Relaxed surfaces of Er2MgSi2 (P4/mbm)

Miller indices refer to the conventional cell with roughly a = 7.1 Å, c = 4.2 Å. A slab's termination, or an adsorbate's site, needn't be the most stable one. Unless it was free, the lattice is the bulk crystal's, which may come from another functional.

A (100) slab (8 Er, 4 Mg and 8 Si atoms), relaxed in r2SCAN with the first 7 atoms held:
20
Lattice="4.1642 0 0 0 7.0985 0 0 0 28.6363" pbc="T T F"
Si 2.082 6.258 12.03
Er 0 1.265 12.455
Er 0 4.815 13.473
Si 2.082 2.709 13.898
Mg 2.082 0 14.738
Si 2.082 4.39 15.579
Er 0 2.284 16.004
Mg 2.082 6.823 7.657
Si 2.082 4.237 8.538
Er 0 2.325 8.884
Er 0 5.787 9.864
Si 2.082 0.851 10.354
Mg 2.082 3.554 11.176
Er 0 5.871 17.02
Si 2.082 0.842 17.465
Mg 2.082 3.556 18.271
Si 2.082 6.264 19.18
Er 0 1.308 19.645
Er 0 4.729 20.517
Si 2.082 2.883 20.874

A (100) slab (16 Er, 8 Mg and 16 Si atoms), relaxed in r2SCAN:
40
Lattice="4.1642 0 0 0 14.1969 0 0 0 29.4769" pbc="T T F"
Mg 2.082 13.96 7.699
Si 2.082 4.172 8.574
Si 2.082 11.368 8.562
Er 0 2.293 8.925
Er 0 9.503 8.929
Er 0 5.767 9.785
Er 0 12.908 9.896
Si 2.082 7.934 10.258
Si 2.082 0.848 10.39
Mg 2.082 3.539 11.189
Mg 2.082 10.659 11.198
Si 2.082 6.265 11.977
Si 2.082 13.357 12.065
Er 0 8.338 12.423
Er 0 1.229 12.484
Er 0 4.817 13.465
Er 0 11.917 13.487
Si 2.082 2.713 13.901
Si 2.082 9.812 13.886
Mg 2.082 7.108 14.709
Mg 2.082 14.187 14.768
Si 2.082 4.385 15.576
Si 2.082 11.483 15.591
Er 0 2.282 16.012
Er 0 9.378 15.99
Er 0 5.87 16.993
Er 0 12.957 17.054
Si 2.082 7.938 17.412
Si 2.082 0.834 17.5
Mg 2.082 3.559 18.288
Mg 2.082 10.637 18.279
Si 2.082 6.25 19.087
Si 2.082 13.361 19.219
Er 0 8.388 19.581
Er 0 1.331 19.692
Er 0 11.792 20.548
Er 0 4.805 20.552
Si 2.082 2.927 20.903
Si 2.082 9.928 20.915
Mg 2.082 7.336 21.778

A (201) slab (16 Er, 8 Mg and 16 Si atoms), relaxed in r2SCAN:
40
Lattice="7.0985 0 0 0 10.9431 0 0 0 24.6632" pbc="T T F"
Si 4.477 5.349 7.669
Si 6.171 10.821 7.669
Er 4.85 2.384 7.964
Er 5.798 7.856 7.964
Mg 7.065 4.79 8.387
Mg 3.583 10.262 8.387
Er 1.184 1.653 8.724
Si 2.681 4.171 8.745
Er 2.366 7.125 8.724
Si 0.868 9.642 8.745
Si 6.256 3.014 10.338
Si 4.392 8.485 10.338
Er 5.858 0.048 10.639
Er 4.79 5.519 10.639
Mg 3.517 2.47 10.97
Mg 0.032 7.941 10.97
Er 1.279 4.848 11.36
Er 2.271 10.32 11.36
Si 0.825 1.895 11.62
Si 2.724 7.366 11.62
Si 4.374 0.706 13.043
Si 6.273 6.178 13.043
Er 5.82 3.224 13.303
Er 4.828 8.696 13.303
Mg 7.066 0.131 13.693
Mg 3.581 5.603 13.693
Er 2.308 2.553 14.024
Er 1.241 8.025 14.024
Si 0.842 5.059 14.326
Si 2.707 10.53 14.326
Er 4.733 0.948 15.939
Si 4.417 3.902 15.918
Er 5.915 6.419 15.939
Si 6.231 9.373 15.918
Mg 0.034 3.282 16.276
Mg 3.515 8.754 16.276
Er 1.301 0.217 16.699
Er 2.248 5.688 16.699
Si 2.622 2.723 16.994
Si 0.928 8.195 16.994

A (110) slab (12 Er, 6 Mg and 12 Si atoms), relaxed in r2SCAN:
30
Lattice="4.1642 0 0 0 10.0387 0 0 0 30.3381" pbc="T T F"
Mg 2.082 9.939 7.719
Er 0 2.434 8.443
Si 2.082 7.53 8.983
Si 2.082 3.701 10.017
Er 0 5.794 10.067
Er 0 9.289 10.139
Si 2.082 1.334 10.162
Si 2.082 7.553 11.358
Er 0 2.527 11.932
Mg 2.082 5.045 12.621
Mg 2.082 0.002 12.67
Er 0 7.537 13.392
Si 2.082 2.528 13.975
Er 0 0.741 15.169
Er 0 4.317 15.169
Si 2.082 6.354 15.169
Si 2.082 8.741 15.169
Si 2.082 2.528 16.364
Er 0 7.537 16.946
Mg 2.082 0.002 17.668
Mg 2.082 5.045 17.717
Er 0 2.527 18.406
Si 2.082 7.553 18.981
Si 2.082 1.334 20.176
Er 0 9.289 20.199
Si 2.082 3.701 20.321
Er 0 5.794 20.271
Si 2.082 7.53 21.355
Er 0 2.434 21.895
Mg 2.082 9.939 22.619

A (310) slab (20 Er, 10 Mg and 20 Si atoms), relaxed in r2SCAN:
50
Lattice="4.1642 0 0 0 22.4473 0 0 0 25.4403" pbc="T T F"
Si 2.082 20.084 7.776
Er 0 13.121 7.884
Er 0 9.311 8.021
Si 2.082 7.41 8.236
Mg 2.082 15.694 8.225
Si 2.082 1.735 8.27
Mg 2.082 4.596 8.282
Er 0 22.045 8.325
Si 2.082 11.284 8.714
Er 0 18.379 8.65
Si 2.082 13.4 9.868
Er 0 6.454 10.022
Er 0 2.748 10.103
Si 2.082 0.637 10.366
Mg 2.082 20.261 10.433
Mg 2.082 8.953 10.526
Si 2.082 17.38 10.466
Er 0 15.238 10.786
Er 0 11.544 10.973
Si 2.082 4.568 11.117
Si 2.082 6.665 12.227
Er 0 22.156 12.221
Er 0 18.41 12.373
Si 2.082 16.298 12.631
Mg 2.082 2.245 12.72
Mg 2.082 13.468 12.72
Si 2.082 10.639 12.809
Er 0 8.527 13.068
Er 0 4.781 13.219
Si 2.082 20.272 13.213
Si 2.082 22.369 14.323
Er 0 15.393 14.467
Er 0 11.699 14.654
Mg 2.082 17.984 14.914
Mg 2.082 6.675 15.008
Si 2.082 9.556 14.975
Si 2.082 3.852 15.074
Er 0 1.741 15.338
Er 0 20.482 15.419
Si 2.082 13.536 15.572
Si 2.082 15.652 16.726
Er 0 8.558 16.79
Er 0 4.891 17.116
Si 2.082 2.754 17.171
Mg 2.082 11.243 17.215
Si 2.082 19.527 17.204
Mg 2.082 22.341 17.159
Er 0 17.626 17.419
Er 0 13.815 17.557
Si 2.082 6.853 17.664

A (211) slab (40 Er, 20 Mg and 40 Si atoms), relaxed in r2SCAN:
100
Lattice="10.8682 0 0 4.7866 15.2948 0 0 0 27.903" pbc="T T F"
Mg 0.86 1.537 7.975
Si 4.889 4.515 8.44
Si 12.66 12.141 8.461
Er 7.12 6.344 8.585
Si 12.047 6.436 8.607
Er 14.926 13.86 8.613
Si 9.047 14.063 8.635
Er 4.015 1.704 8.864
Er 11.72 9.356 8.872
Mg 7.044 3.011 9.039
Mg 3.946 10.602 9.029
Er 7.199 11.773 9.048
Si 6.8 14.664 9.048
Er 10.19 4.225 9.116
Si 9.289 1.336 9.15
Si 9.838 7.049 9.163
Si 6.205 9.002 9.193
Er 3.835 7.164 9.341
Er 11.685 14.805 9.373
Mg 2.448 4.331 9.964
Mg 10.269 12.019 10.077
Er 8.724 9.126 10.904
Er 0.937 1.471 11.02
Si 5.841 1.621 11.124
Si 6.267 7.448 11.059
Si 13.626 9.265 11.114
Si 14.128 15.082 11.057
Er 5.5 4.624 11.335
Er 13.318 12.257 11.361
Mg 5.603 13.472 11.443
Mg 8.643 5.852 11.461
Er 11.75 6.986 11.52
Er 8.711 14.654 11.524
Si 3.631 2.308 11.706
Si 11.414 9.946 11.704
Si 10.952 4.202 11.813
Si 7.919 11.852 11.777
Er 8.517 2.509 11.897
Er 5.446 10.171 11.886
Mg 3.982 7.257 12.682
Mg 11.827 14.9 12.698
Er 2.531 4.376 13.46
Er 10.348 12.009 13.489
Si 10.955 2.65 13.595
Si 7.886 10.302 13.569
Si 7.405 4.548 13.653
Si 4.365 12.19 13.655
Er 7.092 7.519 13.87
Mg 10.191 8.696 13.922
Er 14.945 15.164 13.877
Mg 2.423 1.068 13.981
Er 5.522 2.245 14.033
Er 13.324 9.895 14.026
Si 13.035 12.869 14.248
Si 5.209 5.216 14.25
Si 12.527 7.114 14.308
Si 9.515 14.758 14.334
Er 10.083 5.388 14.443
Er 7.053 13.05 14.414
Mg 8.632 2.507 15.221
Mg 5.574 10.159 15.205
Er 4.097 7.255 16.006
Er 11.955 14.888 16.017
Si 12.53 5.562 16.09
Si 9.482 13.207 16.126
Si 8.983 7.457 16.197
Si 5.987 15.113 16.199
Er 11.733 2.778 16.383
Mg 3.971 3.913 16.442
Er 8.689 10.405 16.379
Mg 11.797 11.587 16.46
Er 4.082 12.803 16.542
Er 7.114 5.14 16.568
Si 9.856 0.499 16.789
Si 6.347 2.316 16.844
Si 6.773 8.144 16.779
Si 3.273 9.977 16.846
Er 11.677 8.293 16.883
Er 3.89 0.638 16.999
Mg 7.132 13.04 17.826
Mg 10.166 5.433 17.939
Er 5.715 10.254 18.53
Er 8.779 2.601 18.562
Si 6.409 0.762 18.71
Si 2.776 2.715 18.74
Er 2.424 5.539 18.787
Si 3.325 8.428 18.753
Mg 5.57 6.754 18.864
Si 10.601 10.395 18.855
Er 10.202 13.286 18.855
Mg 13.455 14.457 18.874
Er 0.894 0.408 19.031
Er 8.599 8.061 19.039
Si 11.435 3.328 19.296
Er 5.494 3.42 19.318
Si 8.354 10.996 19.268
Er 13.343 11.199 19.29
Si 4.741 12.918 19.442
Si 7.725 5.249 19.463
Mg 11.754 8.227 19.928

A (301) slab (40 Er, 20 Mg and 40 Si atoms), relaxed in r2SCAN:
100
Lattice="14.1969 0 0 0 14.3685 0 0 0 25.5662" pbc="T T F"
Mg 3.267 0.435 7.871
Er 5.813 12.033 7.925
Er 12.943 12.031 7.944
Si 4.47 9.543 7.988
Si 11.57 9.575 7.971
Si 0.768 13.895 8.363
Si 7.797 13.877 8.4
Er 2.355 11.531 8.705
Er 9.449 11.576 8.704
Er 4.831 6.663 8.8
Er 11.939 6.685 8.773
Mg 7.06 9.094 8.768
Mg 14.165 9.092 8.752
Si 6.205 4.202 8.962
Si 13.271 4.162 8.951
Si 2.677 8.588 9.249
Si 9.775 8.612 9.238
Mg 3.583 3.515 9.63
Er 5.922 1.245 9.703
Er 13.05 1.238 9.706
Er 1.183 6.095 9.659
Er 8.286 6.118 9.675
Mg 10.69 3.777 9.788
Si 11.53 13.126 10.046
Si 4.404 13.102 10.069
Si 0.815 3.259 10.336
Si 7.965 3.264 10.268
Er 9.341 0.699 10.605
Er 2.265 0.72 10.715
Er 11.884 10.249 10.848
Mg 0.035 12.708 10.783
Mg 7.113 12.712 10.774
Er 4.775 10.247 10.864
Si 6.247 7.732 11.012
Si 13.361 7.734 10.992
Si 2.73 12.242 11.527
Si 9.841 12.261 11.512
Mg 3.502 7.321 11.734
Mg 10.616 7.312 11.718
Er 1.271 9.73 11.678
Er 8.373 9.729 11.677
Er 5.822 4.858 11.811
Er 12.942 4.879 11.837
Si 11.471 2.325 11.993
Si 4.394 2.332 12.064
Si 0.824 6.878 12.463
Si 7.909 6.872 12.479
Er 2.274 4.339 12.646
Er 9.363 4.347 12.683
Mg 0 1.924 12.783
Mg 7.098 1.924 12.783
Er 4.834 13.869 12.884
Er 11.923 13.878 12.92
Si 6.288 11.344 13.087
Si 13.373 11.339 13.103
Si 9.803 1.516 13.502
Si 2.726 1.523 13.573
Er 1.255 13.337 13.729
Mg 3.581 10.905 13.848
Mg 10.695 10.895 13.832
Er 8.375 13.358 13.755
Er 5.824 8.488 13.889
Er 12.926 8.486 13.889
Si 11.467 5.974 14.039
Si 4.356 5.956 14.054
Si 0.835 10.482 14.575
Si 7.95 10.485 14.554
Er 2.313 7.967 14.718
Er 9.422 7.969 14.702
Mg 7.084 5.505 14.792
Mg 14.162 5.509 14.783
Er 11.932 3.128 14.851
Er 4.856 3.149 14.961
Si 13.382 0.588 15.23
Si 6.232 0.584 15.298
Si 2.667 5.09 15.52
Si 9.793 5.114 15.497
Mg 3.507 0.071 15.778
Mg 10.613 0.333 15.937
Er 1.147 2.61 15.86
Er 8.275 2.603 15.863
Er 5.911 12.098 15.892
Er 13.013 12.121 15.907
Si 4.422 9.604 16.328
Si 11.52 9.629 16.317
Si 7.992 14.014 16.604
Si 0.926 14.054 16.615
Mg 0.032 9.124 16.814
Mg 7.137 9.122 16.799
Er 2.258 11.531 16.793
Er 9.366 11.553 16.766
Er 4.748 6.64 16.862
Er 11.842 6.685 16.861
Si 6.4 4.339 17.166
Si 13.428 4.322 17.204
Er 1.254 6.185 17.622
Er 8.384 6.183 17.642
Si 2.627 8.641 17.595
Si 9.727 8.674 17.578
Mg 10.93 3.413 17.696

A (210) slab (32 Er, 16 Mg and 32 Si atoms), relaxed in r2SCAN:
80
Lattice="4.1642 0 0 0 31.7453 0 0 0 27.9781" pbc="T T F"
Mg 2.082 30.113 7.67
Si 2.082 11.415 8.128
Si 2.082 27.386 8.113
Si 2.082 7.352 8.223
Si 2.082 23.313 8.177
Er 0 9.356 8.492
Er 0 25.323 8.458
Er 0 0.559 9.211
Er 0 16.526 9.184
Mg 2.082 19.104 9.215
Mg 2.082 3.195 9.262
Er 0 21.777 9.297
Er 0 5.846 9.374
Er 0 12.778 9.646
Er 0 28.687 9.747
Si 2.082 14.814 10.238
Si 2.082 10.707 10.35
Si 2.082 26.641 10.358
Si 2.082 30.653 10.487
Mg 2.082 7.956 10.845
Mg 2.082 23.873 10.795
Si 2.082 17.04 11.133
Si 2.082 1.152 11.213
Si 2.082 21.049 11.22
Si 2.082 5.163 11.314
Er 0 18.971 11.816
Er 0 3.09 11.872
Er 0 10.1 12.302
Mg 2.082 12.709 12.315
Er 0 25.989 12.302
Er 0 15.318 12.435
Mg 2.082 28.577 12.41
Er 0 31.176 12.551
Er 0 6.43 13.04
Er 0 22.325 12.968
Si 2.082 20.262 13.493
Si 2.082 4.372 13.594
Si 2.082 8.387 13.63
Si 2.082 24.272 13.593
Mg 2.082 17.458 13.95
Mg 2.082 1.589 14.029
Si 2.082 10.66 14.348
Si 2.082 14.675 14.384
Si 2.082 26.521 14.385
Si 2.082 30.531 14.485
Er 0 12.617 14.938
Er 0 28.468 15.011
Er 0 19.617 15.427
Er 0 3.73 15.543
Mg 2.082 22.215 15.568
Mg 2.082 6.338 15.663
Er 0 8.947 15.676
Er 0 24.803 15.677
Er 0 15.957 16.106
Er 0 0.076 16.162
Si 2.082 13.884 16.664
Si 2.082 2.007 16.845
Si 2.082 17.896 16.765
Si 2.082 29.744 16.758
Mg 2.082 11.091 17.133
Mg 2.082 26.92 17.183
Si 2.082 20.139 17.491
Si 2.082 8.34 17.628
Si 2.082 24.151 17.621
Si 2.082 4.234 17.74
Er 0 22.105 18.231
Er 0 6.269 18.332
Er 0 13.202 18.604
Mg 2.082 15.852 18.716
Er 0 29.016 18.681
Er 0 2.521 18.794
Er 0 18.488 18.767
Mg 2.082 31.688 18.763
Er 0 9.692 19.486
Er 0 25.469 19.52
Si 2.082 7.632 19.85
Si 2.082 11.695 19.755
Si 2.082 27.48 19.801
Si 2.082 23.407 19.865
Mg 2.082 20.68 20.309

A (221) slab (20 Er, 10 Mg and 20 Si atoms), relaxed in r2SCAN with the first 19 atoms held:
50
Lattice="10.0387 0 0 5.0194 9.724 0 0 0 25.4672" pbc="T T F"
Si 7.529 7.007 11.266
Er 5.74 9.404 11.322
Er 9.319 9.404 11.322
Si 2.51 2.077 11.379
Er 7.529 4.17 11.939
Si 6.34 1.463 12.397
Si 8.718 1.463 12.397
Mg 5.019 6.325 12.397
Mg 10.039 6.325 12.397
Er 12.548 8.48 12.855
Si 2.51 0.85 13.415
Er 4.299 3.247 13.472
Er 10.759 3.247 13.472
Si 12.548 5.644 13.528
Er 7.529 7.737 14.088
Mg 5.019 0.168 14.546
Mg 10.039 0.168 14.546
Si 6.34 5.03 14.546
Si 8.718 5.03 14.546
Er 12.548 6.633 7.762
Si 3.683 4.083 8.129
Si 11.375 4.083 8.129
Mg 5.02 8.958 8.228
Mg 10.038 8.958 8.228
Er 2.51 1.477 8.636
Si 7.529 3.522 9.12
Si 7.529 8.199 9.149
Er 5.76 5.779 9.165
Er 9.298 5.779 9.165
Er 7.529 0.679 9.8
Mg 5.083 2.761 10.122
Mg 9.975 2.761 10.122
Si 11.366 7.612 10.225
Si 13.731 7.612 10.225
Er 12.548 4.933 10.761
Er 7.529 2.308 14.958
Si 2.51 4.399 15.648
Si 12.548 9.224 15.626
Er 4.278 6.826 15.678
Er 10.78 6.826 15.678
Er 2.51 1.494 16.168
Mg 5.105 3.644 16.614
Mg 9.953 3.644 16.614
Si 6.346 8.612 16.753
Si 8.712 8.612 16.753
Er 7.529 5.858 17.069
Er 5.865 0.575 17.674
Er 9.193 0.575 17.674
Si 12.548 8.023 17.673
Si 7.529 3.006 17.891
